Relaxed structures from a DFT study of one Nb atom on free-standing monolayer h-BN with a four-atom hole (one N and its three neighbours) whose 6 rim atoms each carry one H

They can include metastable forms and reference structures, such as a clean host or a free molecule. Learned potentials proposed many of the starting structures, and made any amorphous part.

A slab (B33H6N35Nb, net moment 1 μB), relaxed in r2SCAN+rVV10:
75
Lattice="14.9964 0 0 -7.4982 12.9873 0 0 0 14" pbc="T T F"
H 1.779 0.46 5.643
H 7.954 11.256 5.733
N -6.177 10.758 5.871
B -4.96 11.497 6.007
N -4.93 12.946 6.024
N -3.712 10.815 6.198
B 3.776 0.745 6.274
B -3.736 9.379 6.322
B 8.75 9.381 6.27
B -2.478 11.558 6.314
N 5.016 0.018 6.351
N 3.743 2.186 6.384
N 2.503 4.373 6.411
B 3.754 5.087 6.435
N -4.992 8.669 6.371
N -2.491 8.676 6.421
B -1.243 9.402 6.432
N -1.238 10.845 6.415
B 6.258 0.747 6.482
H 13.774 1.276 6.509
N 6.249 2.19 6.513
B 2.5 2.932 6.479
B 4.998 2.912 6.455
N -0.005 4.404 6.513
N 5 4.357 6.477
B 1.253 5.1 6.458
B 6.25 5.08 6.544
N -1.252 6.531 6.514
N 1.254 6.536 6.454
N 3.754 6.529 6.462
B -2.5 7.24 6.509
B 0.001 7.247 6.475
B 5.001 7.248 6.543
B 9.999 7.236 6.516
B 2.504 7.25 6.476
N 0.004 8.688 6.472
N 2.5 8.688 6.542
N 7.499 8.706 6.55
B 1.252 9.408 6.535
B 0.005 11.57 6.526
N 7.501 0.026 6.564
N -1.244 2.274 6.625
N 1.234 2.293 6.643
B 7.499 2.912 6.613
B -0.01 2.977 6.591
N 7.497 4.355 6.601
B -1.26 5.096 6.567
B 8.748 5.076 6.623
N -3.75 6.52 6.578
N 6.251 6.525 6.56
N 8.746 6.521 6.557
B 7.499 7.253 6.557
N 1.247 10.848 6.599
B 8.745 0.746 6.704
N 8.745 2.19 6.724
N -2.505 4.366 6.692
N 9.996 4.352 6.703
B 11.244 5.08 6.672
N 4.997 8.685 6.653
B 3.744 9.402 6.677
N 9.981 0.02 6.842
B 10.001 2.906 6.793
B 12.489 2.92 6.763
B 6.245 9.402 6.801
N 3.723 10.832 6.843
B 2.486 11.565 6.769
N 11.25 2.181 6.934
H 1.186 1.361 7.043
B 11.214 0.734 7.098
N 6.166 10.778 7.21
B 4.937 11.519 7.205
H 7.01 11.246 7.518
N 4.853 12.925 7.483
H 13.149 0.389 7.9
Nb -5.239 12.603 8.357

A slab (B33H6N35Nb, net moment 1 μB), relaxed in r2SCAN+rVV10:
75
Lattice="14.9964 0 0 -7.4982 12.9873 0 0 0 14" pbc="T T F"
H 1.274 1.312 5.645
H 13.708 1.264 5.724
N -1.286 2.262 5.862
N 1.232 2.248 6.024
B -0.038 2.947 6.001
N -0.004 4.369 6.191
B 2.517 2.901 6.271
B 12.483 2.891 6.261
N 2.508 4.34 6.345
B -1.259 5.066 6.314
B 1.256 5.066 6.307
B 6.266 0.712 6.43
N 3.749 2.153 6.383
N -2.502 4.334 6.362
N -1.246 6.497 6.411
N 1.259 6.497 6.406
B 0.006 7.214 6.422
N -1.227 10.81 6.446
N -2.476 12.973 6.408
B 3.773 0.703 6.481
B 8.762 0.712 6.535
N 11.273 2.145 6.541
N 6.257 2.156 6.473
B 5.005 2.877 6.451
B 7.508 2.877 6.538
B 10.015 2.872 6.549
N 5.005 4.321 6.507
N 10.005 4.318 6.549
B 11.25 5.045 6.507
B 3.76 5.051 6.476
B -2.494 7.206 6.5
B 2.508 7.211 6.517
N -2.484 8.642 6.505
N 0.011 8.651 6.462
B -1.237 9.369 6.467
B 1.259 9.372 6.525
N -3.703 10.786 6.512
N 1.26 10.813 6.533
H 7.977 11.296 6.51
B -2.471 11.527 6.454
B 0.017 11.535 6.468
N 0.017 12.979 6.455
N 8.76 2.156 6.553
N 7.504 4.32 6.595
B 6.255 5.043 6.607
B 8.754 5.042 6.616
N -3.743 6.484 6.569
N 3.757 6.488 6.556
N 2.504 8.647 6.589
B -3.732 9.352 6.562
N -6.167 10.778 6.627
B -4.94 11.495 6.595
N 2.505 12.977 6.645
N 6.253 6.483 6.718
N 8.751 6.485 6.696
B 5.003 7.205 6.697
B 10.006 7.202 6.665
N -4.986 8.639 6.687
B 2.5 11.533 6.668
N -4.911 12.915 6.651
B 11.249 0.711 6.792
B 7.501 7.212 6.786
N 4.992 8.638 6.834
B 3.744 9.362 6.76
B 8.757 9.36 6.76
N 3.728 10.8 6.834
N 7.497 8.657 6.929
H 1.758 0.351 7.056
B 6.226 9.349 7.092
B 4.93 11.507 7.198
N 4.903 12.943 7.203
H 13.228 0.453 7.51
N 6.104 10.731 7.479
H 6.893 11.195 7.899
Nb 0.78 2.166 8.355

A slab (B33H6N35Nb, net moment 3 μB), relaxed in r2SCAN+rVV10:
75
Lattice="14.9964 0 0 -7.4982 12.9873 0 0 0 14" pbc="T T F"
H 1.317 1.388 4.927
H 13.759 1.302 5.244
N 1.304 2.323 5.299
N -1.213 2.264 5.541
B 0.045 2.958 5.548
B 2.559 2.921 5.678
N 3.789 2.166 5.851
B 12.547 2.893 5.928
N 2.556 4.347 5.907
N 0.049 4.359 5.878
B 3.806 0.723 6.017
B 6.303 0.719 6.049
B 5.044 2.885 5.981
B -1.2 5.059 6.028
B 1.304 5.066 5.954
N -2.441 12.984 6.033
N 6.298 2.164 6.05
B 7.55 2.883 6.131
N -2.448 4.332 6.058
N 5.051 4.329 6.055
B 3.803 5.054 6.056
N -1.199 6.494 6.14
N 1.301 6.498 6.098
B 0.051 7.215 6.142
H 8.004 11.281 6.062
B -2.437 11.54 6.128
N 0.053 12.984 6.112
B 8.795 0.718 6.188
N 8.804 2.161 6.171
N 11.322 2.152 6.164
B 10.059 2.878 6.171
N 7.55 4.326 6.179
N 10.052 4.322 6.179
B 6.299 5.047 6.183
B 8.8 5.046 6.228
B 11.301 5.046 6.18
N 3.8 6.491 6.185
B -2.447 7.209 6.213
B 2.549 7.212 6.185
N -2.444 8.649 6.221
N 0.05 8.655 6.184
B -1.198 9.375 6.185
B 1.297 9.374 6.229
N -6.133 10.787 6.226
N -3.672 10.804 6.194
N -1.192 10.818 6.15
N 1.296 10.817 6.23
B -4.914 11.522 6.208
B 0.052 11.541 6.157
N -4.887 12.947 6.199
N -3.696 6.486 6.254
N 6.298 6.488 6.314
N 8.797 6.489 6.317
B 5.045 7.205 6.317
B 10.051 7.206 6.321
N -4.943 8.646 6.347
N 2.543 8.649 6.272
B -3.691 9.366 6.252
N 2.539 12.981 6.323
H 1.759 0.456 6.393
B 7.546 7.214 6.394
B 3.784 9.361 6.427
B 8.8 9.367 6.382
B 2.533 11.535 6.36
B 11.268 0.739 6.484
N 5.035 8.64 6.471
N 7.541 8.66 6.535
N 3.767 10.801 6.513
B 6.272 9.346 6.707
B 4.969 11.492 6.895
N 4.939 12.955 6.924
H 13.312 0.468 7.021
N 6.164 10.733 7.09
H 6.959 11.176 7.523
Nb 11.545 0.043 9.073

A slab (B33H6N35Nb, net moment 1 μB), relaxed in r2SCAN+rVV10:
75
Lattice="14.9964 0 0 -7.4982 12.9873 0 0 0 14" pbc="T T F"
H 1.268 1.324 5.455
N 1.264 2.299 5.703
H 13.73 1.229 6.054
B 0.031 2.932 6.056
B 2.52 2.91 6.06
N 2.514 4.345 6.237
N -1.215 2.212 6.291
N 3.745 2.16 6.265
N 0.006 4.359 6.254
B 1.265 5.068 6.277
B 6.256 0.714 6.44
B 5.001 2.88 6.378
N 5.008 4.325 6.431
B -1.248 5.055 6.428
B 3.761 5.051 6.396
N 1.255 6.498 6.39
B 0.002 7.212 6.447
N -2.489 12.98 6.433
B 3.759 0.72 6.462
N 6.254 2.159 6.457
N -2.492 4.322 6.543
N -1.248 6.49 6.482
N 3.755 6.488 6.509
B 2.505 7.21 6.484
N 0 8.65 6.482
B -1.249 9.37 6.515
B 1.248 9.369 6.528
N -1.242 10.812 6.492
N 1.246 10.809 6.549
B -2.487 11.535 6.515
B 0.003 11.535 6.497
N 0.006 12.978 6.484
B 8.751 0.708 6.593
N 8.758 2.153 6.624
B 7.505 2.876 6.562
B 12.503 2.877 6.573
N 7.505 4.319 6.616
B 6.255 5.042 6.585
B 11.253 5.041 6.643
B -2.498 7.206 6.583
N -2.496 8.644 6.579
N 2.495 8.644 6.571
N -3.722 10.802 6.614
B 10.014 2.866 6.686
N 10.008 4.313 6.675
B 8.753 5.04 6.686
N 6.251 6.482 6.715
N 11.252 6.482 6.667
B 4.998 7.201 6.68
B -3.744 9.363 6.657
H 7.956 11.301 6.668
B -4.961 11.524 6.707
B 2.485 11.524 6.709
N -4.928 12.951 6.714
N 2.49 12.969 6.722
N 11.273 2.135 6.757
N 8.749 6.484 6.763
B 7.496 7.21 6.83
B 10.002 7.203 6.751
N 4.983 8.631 6.844
N 10.002 8.644 6.781
B 3.733 9.352 6.766
N -6.18 10.791 6.773
B 8.748 9.367 6.867
N 3.71 10.786 6.873
H 1.736 0.454 7
B 11.225 0.692 6.956
N 7.488 8.653 7.001
B 6.209 9.334 7.156
B 4.896 11.474 7.308
N 4.855 12.903 7.382
N 6.07 10.699 7.588
H 13.148 0.386 7.817
H 6.843 11.154 8.045
Nb -0.529 2.351 8.545

A slab (B33H6N35Nb, net moment 1 μB), relaxed in r2SCAN+rVV10:
75
Lattice="14.9964 0 0 -7.4982 12.9873 0 0 0 14" pbc="T T F"
H 1.29 1.413 4.922
H 13.732 1.326 5.236
N 1.277 2.346 5.297
N -1.241 2.288 5.536
B 0.017 2.981 5.547
B 2.531 2.943 5.679
N 3.761 2.187 5.853
B 12.519 2.915 5.926
N 0.022 4.381 5.881
N 2.528 4.369 5.911
N 5.029 0.018 6.036
B 3.778 0.745 6.017
B 5.016 2.906 5.984
B -1.228 5.081 6.031
B 1.276 5.088 5.959
N 7.523 0.018 6.118
B 6.275 0.741 6.054
N 6.27 2.185 6.054
B 7.522 2.905 6.135
N -2.476 4.353 6.06
N 5.023 4.35 6.06
B 3.775 5.076 6.062
N -1.227 6.516 6.146
N 1.273 6.52 6.105
B 0.023 7.236 6.149
H 7.975 11.3 6.055
B -2.465 11.561 6.132
B 8.767 0.74 6.193
N 8.776 2.182 6.174
N 11.294 2.173 6.162
B 10.032 2.9 6.173
N 7.522 4.347 6.183
N 10.024 4.344 6.182
B 6.271 5.069 6.188
B 8.772 5.068 6.232
B 11.273 5.068 6.183
N 3.772 6.512 6.193
B -2.475 7.23 6.219
B 2.521 7.233 6.193
N -2.472 8.67 6.227
N 0.022 8.676 6.192
B -1.226 9.397 6.192
B 1.269 9.395 6.237
N -6.162 10.807 6.222
N -3.7 10.826 6.196
N -1.22 10.839 6.157
N 1.268 10.838 6.237
B -4.943 11.544 6.205
B 0.024 11.562 6.164
N -4.916 12.968 6.194
N 10.01 0.015 6.328
N -3.724 6.507 6.259
N 6.27 6.509 6.319
N 8.769 6.511 6.322
B 5.017 7.227 6.324
B 10.023 7.227 6.326
N 2.515 8.671 6.281
B -3.719 9.388 6.256
H 1.73 0.478 6.387
B 7.517 7.236 6.399
N -4.971 8.667 6.351
B 3.756 9.382 6.435
B 8.772 9.388 6.382
B 2.506 11.556 6.367
B 11.241 0.761 6.484
N 5.007 8.661 6.479
N 7.513 8.681 6.538
N 3.739 10.823 6.52
B 6.244 9.368 6.712
B 4.941 11.514 6.9
N 4.912 12.977 6.924
H 13.284 0.49 7.022
N 6.138 10.755 7.094
H 6.934 11.198 7.521
Nb 11.52 0.051 9.078

A slab (B33H6N35Nb, net moment 3 μB), relaxed in r2SCAN+rVV10:
75
Lattice="14.9964 0 0 -7.4982 12.9873 0 0 0 14" pbc="T T F"
H 7.338 12.643 5.452
H 1.229 1.453 5.748
N 1.185 2.305 6.296
B -0.071 2.985 6.524
H 7.997 11.252 6.479
N 13.699 2.241 6.621
B 2.456 2.93 6.631
N 4.97 0.02 6.846
N 3.692 2.188 6.763
B 12.452 2.914 6.85
N -0.048 4.393 6.773
N 2.455 4.362 6.816
B 1.207 5.093 6.833
N 7.458 0.025 6.934
B 3.721 0.742 6.878
B 6.212 0.747 6.875
N 6.202 2.191 6.891
B 4.949 2.911 6.852
N 4.953 4.355 6.912
N 12.448 4.362 6.903
B -1.303 5.089 6.892
B 3.706 5.078 6.918
N 1.208 6.526 6.939
N -6.211 10.808 6.938
B -2.522 11.563 6.942
Nb 14.32 0.39 7
B 8.703 0.748 7.002
N 8.703 2.191 6.993
N 11.211 2.185 7.002
B 7.453 2.912 6.96
B 9.958 2.908 7.002
N 7.452 4.355 7.002
N 9.952 4.354 7.011
B 6.203 5.076 7.002
B 8.702 5.076 7.044
B 11.201 5.075 7.003
N -1.294 6.524 6.982
N 3.706 6.518 7.002
B -2.542 7.236 7.039
B -0.044 7.242 6.976
B 2.456 7.24 7.003
N -2.532 8.674 7.04
N -0.041 8.681 7.004
B -1.288 9.401 7.004
B 1.204 9.403 7.032
N -3.752 10.824 7.001
N -1.28 10.843 6.966
N 1.202 10.845 7.025
B -4.99 11.539 6.999
B -0.04 11.57 6.968
N 9.945 0.026 7.101
N 6.203 6.52 7.091
N 8.701 6.52 7.113
N 11.205 6.515 7.072
B 4.953 7.239 7.086
B 9.957 7.233 7.13
N 2.451 8.677 7.067
B -3.777 9.389 7.061
B 8.716 9.393 7.122
B 2.439 11.57 7.113
N -4.968 12.961 7.059
B 11.2 0.746 7.153
B 7.452 7.245 7.151
N 4.948 8.68 7.188
N 7.449 8.695 7.239
N 9.965 8.672 7.156
B 3.691 9.395 7.172
N 3.67 10.832 7.231
N 12.407 0.002 7.381
B 6.188 9.395 7.371
H 1.751 0.435 7.518
B 4.878 11.556 7.479
N 6.095 10.808 7.705
H 6.855 11.196 8.253
H 0.219 0.309 8.548

A slab (B33H6N35Nb, net moment 3 μB), relaxed in r2SCAN+rVV10:
75
Lattice="14.9964 0 0 -7.4982 12.9873 0 0 0 14" pbc="T T F"
H 12.314 0.365 5.203
H -7.374 12.777 6.091
Nb 13.53 0.526 6.489
H 1.281 1.498 6.699
N -1.276 2.351 7.208
N 1.26 2.389 7.174
B -0.009 3.023 7.401
H 8.051 11.261 7.41
B 2.505 2.953 7.632
B 12.486 2.953 7.666
N 3.73 2.186 7.798
N -6.161 10.773 7.813
B 3.745 0.736 7.918
N 11.26 2.172 7.858
N -2.513 4.367 7.936
N -0.009 4.389 7.851
N 2.494 4.365 7.936
N 4.998 0.015 8.03
H 1.669 0.428 8.024
B 11.226 0.725 8.028
N 6.237 2.182 8.033
B 4.982 2.901 7.96
B 9.998 2.898 7.995
N 4.989 4.345 8.048
B -1.26 5.087 7.997
B 1.245 5.087 7.995
B -4.958 11.521 7.96
N -4.946 12.944 7.954
N 4.957 12.933 8.018
B 6.241 0.738 8.066
B 8.735 0.74 8.142
N 8.746 2.18 8.068
B 7.489 2.902 8.07
N 7.49 4.343 8.102
N 9.992 4.34 8.056
B 3.742 5.07 8.085
B 6.239 5.064 8.133
B 8.739 5.064 8.126
B 11.236 5.071 8.084
B 8.75 9.379 8.106
N -3.722 10.816 8.134
B -2.494 11.559 8.145
N 7.489 0.018 8.159
N 9.982 0.019 8.201
N -3.757 6.504 8.218
N -1.257 6.511 8.193
N 1.24 6.512 8.199
N 3.738 6.504 8.231
N 6.239 6.505 8.233
N 8.738 6.505 8.201
B -2.506 7.226 8.239
B -0.009 7.232 8.243
B 7.489 7.232 8.24
B 9.991 7.224 8.236
N -4.998 8.661 8.235
B -3.745 9.381 8.212
N -1.251 10.838 8.245
B -0.01 11.562 8.238
B 2.488 7.225 8.272
B 4.987 7.222 8.278
N -2.499 8.664 8.273
N -0.009 8.672 8.313
N 7.488 8.68 8.267
B -1.256 9.394 8.283
B 1.237 9.393 8.334
N 1.233 10.838 8.306
B 2.476 11.558 8.291
N 2.481 8.663 8.36
N 4.98 8.659 8.37
B 3.726 9.378 8.389
B 6.23 9.38 8.426
N 3.707 10.82 8.373
B 4.952 11.531 8.373
N 6.148 10.8 8.614
H 6.994 11.31 8.797

A slab (B33H6N35Nb, net moment 1 μB), relaxed in r2SCAN+rVV10:
75
Lattice="14.9964 0 0 -7.4982 12.9873 0 0 0 14" pbc="T T F"
H 7.129 12.355 5.474
Nb 13.247 0.471 5.863
H 1.217 1.454 6.113
N 1.231 2.376 6.52
N -1.286 2.277 6.765
B -0.041 2.99 6.803
B 2.485 2.954 6.914
H 7.985 11.293 6.981
N 3.721 2.195 7.077
B 3.734 0.75 7.232
B 4.973 2.912 7.226
B 12.515 2.934 7.194
N -0.018 4.39 7.179
N 2.488 4.376 7.182
N 4.99 0.026 7.305
B 6.233 0.748 7.328
N 6.231 2.192 7.307
N 4.984 4.356 7.309
B -1.261 5.092 7.347
B 1.235 5.094 7.254
B 3.734 5.081 7.327
N -6.202 10.808 7.346
N 7.485 0.027 7.414
N 8.739 2.19 7.426
N 11.26 2.177 7.411
B 7.481 2.913 7.383
B 9.993 2.909 7.422
N -2.511 4.368 7.369
N 7.484 4.354 7.427
N 9.987 4.35 7.448
B 6.231 5.075 7.434
N 1.236 6.527 7.421
B -4.982 11.543 7.385
B -2.504 11.571 7.423
N -4.958 12.966 7.354
H 1.664 0.458 7.456
B 8.726 0.749 7.467
B 8.734 5.075 7.484
B 11.238 5.078 7.475
N -1.262 6.526 7.478
N 3.733 6.518 7.47
B -2.51 7.239 7.542
B -0.013 7.245 7.478
B 2.484 7.238 7.492
N -0.013 8.686 7.526
B -3.755 9.396 7.546
B -1.262 9.406 7.523
N -3.736 10.832 7.47
N -1.256 10.849 7.48
B -0.014 11.572 7.478
N 9.973 0.026 7.603
N -3.761 6.516 7.563
N 6.232 6.514 7.564
N 8.731 6.517 7.571
B 4.979 7.231 7.582
B 7.48 7.243 7.627
B 9.985 7.237 7.601
N -5.009 8.677 7.618
N -2.507 8.679 7.553
N 2.48 8.679 7.58
B 1.233 9.404 7.553
B 8.734 9.4 7.573
N 1.235 10.849 7.551
B 2.475 11.565 7.634
B 11.205 0.757 7.66
N 4.971 8.666 7.732
N 7.476 8.689 7.735
B 3.724 9.388 7.693
N 3.716 10.836 7.742
N 12.439 0 7.947
B 6.214 9.375 7.928
B 4.946 11.521 8.018
N 6.114 10.764 8.302
H 13.177 0.514 8.418
H 6.971 11.242 8.526

A slab (B33H6N35Nb, net moment 1 μB), relaxed in r2SCAN+rVV10:
75
Lattice="14.9964 0 0 -7.4982 12.9873 0 0 0 14" pbc="T T F"
H 13.556 2.078 5.415
H 1.246 1.436 5.906
Nb 6.191 12.94 5.861
N -1.279 2.262 6.434
N 1.268 2.344 6.356
B 0.016 2.973 6.607
B 2.528 2.912 6.779
N 3.757 2.151 6.943
B 12.5 2.897 7.011
B 3.771 0.703 7.102
B 5.012 2.867 7.105
N 0.016 4.335 7.064
N 2.524 4.33 7.07
H 8.006 11.28 7.1
B 6.274 0.702 7.182
N 6.269 2.147 7.179
N -2.481 4.316 7.233
N 5.02 4.312 7.21
B -1.23 5.044 7.22
B 1.275 5.046 7.151
B 3.772 5.036 7.229
N -4.92 12.924 7.247
N -2.47 12.968 7.167
H 1.693 0.41 7.326
B 8.774 0.7 7.303
N 8.777 2.145 7.305
N 11.3 2.14 7.29
B 7.52 2.866 7.273
B 10.029 2.864 7.323
N 7.52 4.309 7.344
N 1.271 6.476 7.322
N -1.218 10.801 7.332
B -4.939 11.503 7.323
B -2.464 11.524 7.29
B 0.026 11.524 7.318
N 0.028 12.967 7.25
N 10.021 4.307 7.366
B 6.268 5.03 7.352
B 8.766 5.032 7.412
B 11.266 5.034 7.382
N -1.228 6.473 7.363
N 3.768 6.471 7.387
B -2.476 7.193 7.437
B 0.023 7.196 7.366
B 2.52 7.192 7.398
N -2.471 8.631 7.443
N 0.022 8.636 7.402
B -1.226 9.359 7.393
B 1.269 9.358 7.43
N -6.158 10.768 7.364
N -3.696 10.786 7.371
N 1.27 10.801 7.405
N 2.523 12.966 7.421
B 11.265 0.703 7.54
N -3.726 6.469 7.478
N 6.267 6.47 7.502
N 8.766 6.474 7.515
B 5.014 7.187 7.514
B 10.019 7.193 7.533
N 2.514 8.631 7.481
B -3.719 9.351 7.457
B 2.511 11.521 7.502
B 7.513 7.2 7.581
N -4.972 8.631 7.555
B 3.755 9.346 7.621
B 8.769 9.356 7.554
N 5.003 8.621 7.674
N 7.509 8.646 7.714
N 3.739 10.789 7.688
B 6.241 9.332 7.889
B 4.948 11.491 8.021
N 4.919 12.945 8.024
N 6.132 10.722 8.266
H 13.209 0.468 8.39
H 6.964 11.191 8.586

A slab (B33H6N35Nb, net moment 1 μB), relaxed in r2SCAN+rVV10:
75
Lattice="14.9964 0 0 -7.4982 12.9873 0 0 0 14" pbc="T T F"
H 13.649 1.407 5.399
H 1.304 1.307 5.75
N -1.295 2.306 5.861
N 1.24 2.249 6.116
B -0.008 2.973 6.064
B 2.515 2.89 6.45
B 12.496 2.899 6.436
N 0.009 4.369 6.373
B -1.242 5.067 6.536
B 1.269 5.061 6.528
B 6.279 0.712 6.648
N 3.75 2.152 6.613
N -2.485 4.332 6.602
N 2.514 4.328 6.563
N -2.46 12.973 6.642
B 3.786 0.703 6.738
B 8.775 0.714 6.741
N 6.267 2.157 6.695
B 5.009 2.875 6.681
N 5.015 4.319 6.741
B 3.766 5.042 6.711
N -1.231 6.495 6.659
N 1.272 6.493 6.651
B 0.022 7.212 6.666
N 0.028 8.651 6.699
B -1.223 9.368 6.711
N -1.21 10.81 6.678
B -2.458 11.527 6.7
B 0.032 11.535 6.685
N 0.034 12.979 6.66
N 11.295 2.136 6.751
N 8.776 2.156 6.765
B 7.518 2.878 6.761
B 10.028 2.872 6.768
N 7.517 4.319 6.833
N 10.02 4.316 6.791
B 11.267 5.045 6.766
N -3.727 6.483 6.839
N 3.768 6.482 6.801
B -2.479 7.206 6.763
B 2.522 7.207 6.759
N -2.47 8.642 6.767
N 2.522 8.647 6.819
B -3.719 9.355 6.839
B 1.276 9.37 6.753
N -3.688 10.788 6.784
N 1.279 10.814 6.753
B 6.265 5.041 6.853
B 8.766 5.043 6.867
B 10.019 7.203 6.944
H 8.004 11.332 6.94
B -4.924 11.503 6.915
B 2.517 11.533 6.897
N 2.525 12.98 6.87
N 6.265 6.481 6.981
N 8.764 6.485 6.969
B 5.013 7.199 6.957
N -4.972 8.64 6.977
B 3.762 9.36 7
N -6.148 10.784 6.983
N -4.887 12.924 6.966
B 11.251 0.719 7.068
B 7.513 7.213 7.07
N 5.003 8.634 7.103
B 8.77 9.367 7.084
N 3.75 10.807 7.069
N 7.507 8.656 7.242
H 1.811 0.371 7.429
B 6.232 9.343 7.406
B 4.928 11.494 7.53
N 4.908 12.972 7.636
Nb -0.482 1.099 7.763
N 6.086 10.717 7.829
H 6.851 11.201 8.29
H 12.673 0.31 8.601

A slab (B33H6N35Nb, net moment 1 μB), relaxed in r2SCAN+rVV10:
75
Lattice="14.9964 0 0 -7.4982 12.9873 0 0 0 14" pbc="T T F"
H 1.246 1.306 5.488
H 13.64 1.301 5.578
N 1.233 2.29 5.704
B -0.007 2.925 5.98
N 13.717 2.197 6.051
B 2.485 2.901 6.073
N -0.03 4.335 6.249
N 3.71 2.152 6.268
B 12.444 2.888 6.333
N 2.477 4.332 6.261
B 1.229 5.052 6.295
B 3.724 0.707 6.433
B 6.222 0.705 6.391
N 6.219 2.151 6.423
B 4.965 2.871 6.369
N 4.971 4.316 6.429
N 12.461 4.32 6.389
B -1.282 5.045 6.355
B 3.725 5.043 6.408
N -1.281 6.477 6.433
N 1.221 6.484 6.402
B -0.03 7.201 6.429
N -1.272 10.802 6.434
B -2.518 11.525 6.45
B -0.028 11.525 6.44
N -2.521 12.97 6.381
N -0.027 12.97 6.422
B 8.718 0.7 6.509
N 8.723 2.146 6.541
B 7.469 2.87 6.507
B 11.211 5.039 6.524
N 3.719 6.479 6.516
B -2.531 7.197 6.51
B 2.47 7.201 6.49
N -2.527 8.634 6.509
N -0.032 8.638 6.454
B -1.28 9.36 6.462
B 1.217 9.36 6.5
N -3.751 10.791 6.532
N 1.214 10.8 6.499
N 11.241 2.131 6.581
B 9.974 2.863 6.567
N 7.469 4.312 6.566
N 9.97 4.308 6.566
B 6.218 5.037 6.559
B 8.715 5.036 6.609
N 11.216 6.475 6.576
N 2.463 8.637 6.558
B -3.775 9.354 6.574
H 7.935 11.305 6.559
B -4.989 11.514 6.626
B 2.457 11.517 6.633
N 2.458 12.962 6.613
N 6.216 6.477 6.682
N 8.714 6.479 6.687
B 4.964 7.197 6.661
B 9.966 7.199 6.666
N 9.97 8.636 6.693
B 3.703 9.354 6.727
N -6.209 10.782 6.659
N -4.962 12.938 6.668
B 11.213 0.665 6.794
B 7.462 7.208 6.768
N 4.951 8.628 6.804
B 8.715 9.363 6.771
N 3.686 10.791 6.802
N 7.456 8.651 6.921
H 1.713 0.409 7.039
B 6.181 9.341 7.078
B 4.885 11.51 7.184
N 4.88 12.945 7.224
N 6.051 10.716 7.473
H 6.84 11.189 7.886
Nb 13.713 1.256 8.132
H 0.359 0.597 8.512

A slab (B33H6N35Nb, net moment 1 μB), relaxed in r2SCAN+rVV10:
75
Lattice="14.9964 0 0 -7.4982 12.9873 0 0 0 14" pbc="T T F"
H 1.753 0.438 5.481
H 7.961 11.243 5.605
N -4.903 12.942 5.761
N -6.191 10.766 5.904
B -4.976 11.526 5.958
B 3.74 0.732 6.13
N 4.985 0.021 6.318
N 3.706 2.177 6.318
B 8.724 9.399 6.321
N -3.753 10.829 6.271
B -2.517 11.563 6.344
B 4.962 2.904 6.396
N 2.466 4.359 6.408
N 4.967 4.351 6.423
B 3.718 5.076 6.385
N 3.718 6.52 6.395
B 2.468 7.243 6.429
B -3.773 9.398 6.417
B 6.22 0.746 6.461
N 6.219 2.19 6.47
B 2.473 2.916 6.504
B 1.222 5.094 6.504
B 6.217 5.075 6.507
N 1.22 6.531 6.452
N 6.218 6.521 6.52
B -0.034 7.244 6.513
B 4.966 7.237 6.483
N -2.527 8.682 6.512
N -0.031 8.686 6.494
N 2.465 8.684 6.493
N 9.97 8.679 6.466
B -1.28 9.405 6.488
B 1.216 9.405 6.522
N -1.272 10.847 6.459
B -0.033 11.571 6.544
N 7.468 0.027 6.576
B 7.465 2.911 6.608
N 7.466 4.354 6.597
N -1.285 6.53 6.607
N 8.714 6.522 6.598
B -2.534 7.245 6.608
B 9.966 7.244 6.598
B 7.467 7.252 6.558
N 4.959 8.675 6.609
N 7.464 8.707 6.566
B 3.707 9.39 6.637
N 1.215 10.848 6.6
Nb 14.284 0.374 6.714
B 8.703 0.749 6.739
N -0.025 4.404 6.671
B -1.288 5.094 6.725
B 8.716 5.076 6.667
N 11.213 6.524 6.683
N 8.714 2.19 6.765
N 9.964 4.352 6.807
B 11.213 5.084 6.806
B 6.205 9.377 6.817
N 3.686 10.82 6.846
B 2.447 11.56 6.788
N 9.944 0.019 6.905
N 1.231 2.27 6.862
B 9.966 2.908 6.903
B -0.031 2.992 6.908
N 12.46 4.371 6.892
N 11.211 2.177 7.133
N -1.246 2.285 7.107
B 12.483 2.927 7.068
B 11.145 0.736 7.235
N 6.11 10.726 7.334
B 4.875 11.46 7.31
H 1.329 1.392 7.373
N 4.798 12.886 7.668
H 6.934 11.147 7.769
H -7.251 12.758 8.129
H 12.758 0.215 8.519

A slab (B33H6N35), relaxed in r2SCAN+rVV10:
74
Lattice="14.9964 0 0 -7.4982 12.9873 0 0 0 14" pbc="T T F"
H 1.259 1.392 5.719
H 13.708 1.297 6.098
N 1.25 2.33 6.081
N -1.265 2.277 6.332
B -0.01 2.97 6.322
B 2.506 2.933 6.444
N 3.738 2.181 6.621
N -0.003 4.376 6.63
B 4.994 2.901 6.741
B 12.496 2.905 6.716
N 2.504 4.362 6.655
B 1.252 5.083 6.695
N 5.008 0.013 6.799
B 3.757 0.74 6.795
B 6.254 0.736 6.805
N 6.248 2.18 6.81
N -2.5 4.347 6.83
N 5.001 4.345 6.809
B -1.253 5.075 6.781
B 3.751 5.07 6.801
N 1.25 6.516 6.827
N 7.502 0.013 6.857
B 8.75 0.732 6.933
N 8.754 2.176 6.936
B 7.501 2.899 6.894
N 7.499 4.341 6.947
B 6.249 5.063 6.943
N -1.251 6.511 6.882
N 3.748 6.507 6.922
B -0.001 7.232 6.872
B 2.498 7.229 6.913
N -0.002 8.671 6.91
B -1.25 9.392 6.924
N -1.243 10.834 6.893
H 7.954 11.303 6.862
B -2.488 11.556 6.89
B 0.002 11.557 6.893
N 11.271 2.162 6.961
B 10.012 2.89 6.953
N 10.002 4.337 6.962
B 8.749 5.062 7.003
B 11.25 5.062 6.952
N -3.748 6.503 7.02
B -2.499 7.226 6.965
N -2.496 8.665 6.972
N 2.492 8.666 6.997
B -3.743 9.383 7.021
B 1.246 9.391 6.952
N -6.184 10.806 7.029
N -3.723 10.821 6.97
N 1.245 10.833 6.957
B -4.964 11.54 7.001
N -4.934 12.965 6.998
N 9.991 0.009 7.055
N 6.246 6.504 7.074
N 8.745 6.506 7.093
B 4.993 7.222 7.064
B 9.999 7.223 7.094
N -4.995 8.663 7.125
B 2.486 11.552 7.082
H 1.713 0.476 7.193
B 11.236 0.729 7.201
B 7.493 7.231 7.166
N 4.981 8.655 7.217
B 3.732 9.379 7.159
B 8.747 9.385 7.17
N 3.715 10.818 7.242
N 7.487 8.676 7.316
B 6.213 9.363 7.477
B 4.919 11.522 7.599
N 4.89 12.956 7.608
H 13.218 0.477 7.872
N 6.093 10.744 7.869
H 6.893 11.195 8.281
